Relaxed surfaces of PtGa (P63/mmc)

Miller indices refer to the conventional cell with roughly a = 3.8 Å, c = 5.5 Å. A slab's termination, or an adsorbate's site, needn't be the most stable one. Unless it was free, the lattice is the bulk crystal's, which may come from another functional.

A (10-10) slab (10 Ga and 10 Pt atoms), relaxed in r2SCAN with the first 10 atoms held:
20
Lattice="3.7693 0 0 0 5.4827 0 0 0 29.4536" pbc="T T F"
Pt 0 0 11.462
Pt 0 2.741 11.462
Ga 1.885 1.371 12.551
Ga 0 4.112 13.639
Pt 1.885 0 14.727
Pt 1.885 2.741 14.727
Ga 0 1.371 15.815
Ga 1.885 4.112 16.903
Pt 0 0 17.991
Pt 0 2.741 17.991
Ga 0 4.112 7.448
Pt 1.885 0.028 8.22
Pt 1.885 2.714 8.22
Ga 0 1.371 9.27
Ga 1.885 4.112 10.348
Ga 1.885 1.371 19.106
Ga 0 4.112 20.183
Pt 1.885 2.769 21.233
Pt 1.885 5.455 21.233
Ga 0 1.371 22.005

A (21-30) slab (18 Ga and 18 Pt atoms), relaxed in r2SCAN with the first 12 atoms held:
36
Lattice="5.4827 0 0 0 9.9727 0 0 0 24.9129" pbc="T T F"
Ga 4.112 0 10.811
Pt 0 7.836 11.223
Pt 2.741 7.836 11.223
Ga 1.371 5.699 11.634
Ga 4.112 3.562 12.045
Pt 0 1.425 12.456
Pt 2.741 1.425 12.456
Ga 1.371 9.26 12.868
Ga 4.112 7.123 13.279
Pt 0 4.986 13.69
Pt 2.741 4.986 13.69
Ga 1.371 2.849 14.102
Ga 4.112 9.127 7.363
Pt 2.747 7.087 7.5
Pt 5.478 7.087 7.5
Ga 1.371 5.151 8.109
Ga 4.112 2.662 8.689
Pt 0.027 0.634 8.779
Pt 2.714 0.634 8.779
Ga 1.371 8.451 9.084
Ga 4.112 6.43 9.501
Pt 0.002 4.266 10
Pt 2.74 4.266 10
Ga 1.371 2.098 10.377
Ga 4.112 0.751 14.536
Pt 2.743 8.556 14.913
Pt 5.481 8.556 14.913
Ga 1.371 6.392 15.412
Ga 4.112 4.371 15.829
Pt 2.769 2.215 16.134
Pt 5.455 2.215 16.134
Ga 1.371 0.187 16.224
Ga 4.112 7.671 16.804
Pt 0.005 5.735 17.413
Pt 2.736 5.735 17.413
Ga 1.371 3.695 17.55

A (11-20) slab (14 Ga and 14 Pt atoms), relaxed in r2SCAN:
28
Lattice="5.4827 0 0 0 6.5287 0 0 0 25.528" pbc="T T F"
Pt 0 0 7.079
Pt 2.741 0 7.079
Ga 4.112 2.023 7.343
Ga 1.371 4.505 7.343
Ga 1.371 1.056 8.9
Ga 4.112 5.473 8.9
Pt 0 3.264 9.017
Pt 2.741 3.264 9.017
Pt 0 0 10.842
Pt 2.741 0 10.842
Ga 4.112 2.17 10.901
Ga 1.371 4.358 10.901
Ga 1.371 1.071 12.764
Pt 0 3.264 12.764
Pt 2.741 3.264 12.764
Ga 4.112 5.458 12.764
Ga 4.112 2.17 14.627
Ga 1.371 4.358 14.627
Pt 0 0 14.686
Pt 2.741 0 14.686
Pt 0 3.264 16.511
Pt 2.741 3.264 16.511
Ga 1.371 1.056 16.628
Ga 4.112 5.473 16.628
Ga 4.112 2.023 18.185
Ga 1.371 4.505 18.185
Pt 0 0 18.449
Pt 2.741 0 18.449

A (20-21) slab (28 Ga and 28 Pt atoms), relaxed in r2SCAN with the first 18 atoms held:
56
Lattice="7.5387 0 0 1.8847 11.441 0 0 0 25.1703" pbc="T T F"
Pt 1.885 1.696 11.021
Pt 5.654 1.696 11.021
Ga 3.769 0.072 11.673
Ga 7.539 0.072 11.673
Pt 1.885 4.323 11.803
Pt 5.654 4.323 11.803
Ga 3.769 8.575 11.933
Ga 7.539 8.575 11.933
Pt 1.885 6.951 12.585
Pt 5.654 6.951 12.585
Ga 3.769 5.327 13.237
Ga 7.539 5.327 13.237
Pt 1.885 9.578 13.367
Pt 5.654 9.578 13.367
Ga 1.885 2.389 13.498
Ga 5.654 2.389 13.498
Pt 3.769 0.765 14.149
Pt 7.539 0.765 14.149
Pt 7.471 0.008 7.314
Ga 5.65 3.909 7.602
Ga 1.893 4.284 7.693
Pt 7.671 2.593 7.934
Pt 3.65 2.522 8.009
Ga 1.949 0.831 8.478
Ga 5.544 0.998 8.484
Pt 3.901 5.275 8.703
Pt 7.411 5.275 8.712
Ga 1.884 9.521 8.745
Ga 5.656 9.227 9.216
Pt 3.616 7.871 9.507
Pt 7.692 7.872 9.516
Ga 1.886 6.121 10.031
Ga 5.653 6.391 10.121
Pt 7.54 10.54 10.213
Pt 3.771 10.515 10.256
Ga 3.773 3.337 10.381
Ga 7.534 3.324 10.364
Ga 3.766 10.564 14.789
Ga 7.544 10.577 14.806
Pt 3.768 3.386 14.914
Pt 7.538 3.361 14.957
Ga 1.885 7.511 15.049
Ga 5.652 7.781 15.139
Pt 3.923 6.031 15.664
Pt 7.385 6.03 15.654
Ga 1.882 4.675 15.955
Ga 5.655 4.381 16.425
Pt 3.637 8.626 16.467
Pt 7.666 8.627 16.459
Ga 7.648 1.462 16.687
Ga 3.705 1.63 16.692
Pt 7.406 11.309 17.236
Pt 3.889 11.38 17.161
Ga 5.645 9.617 17.477
Ga 1.888 9.992 17.568
Pt 5.721 2.453 17.856
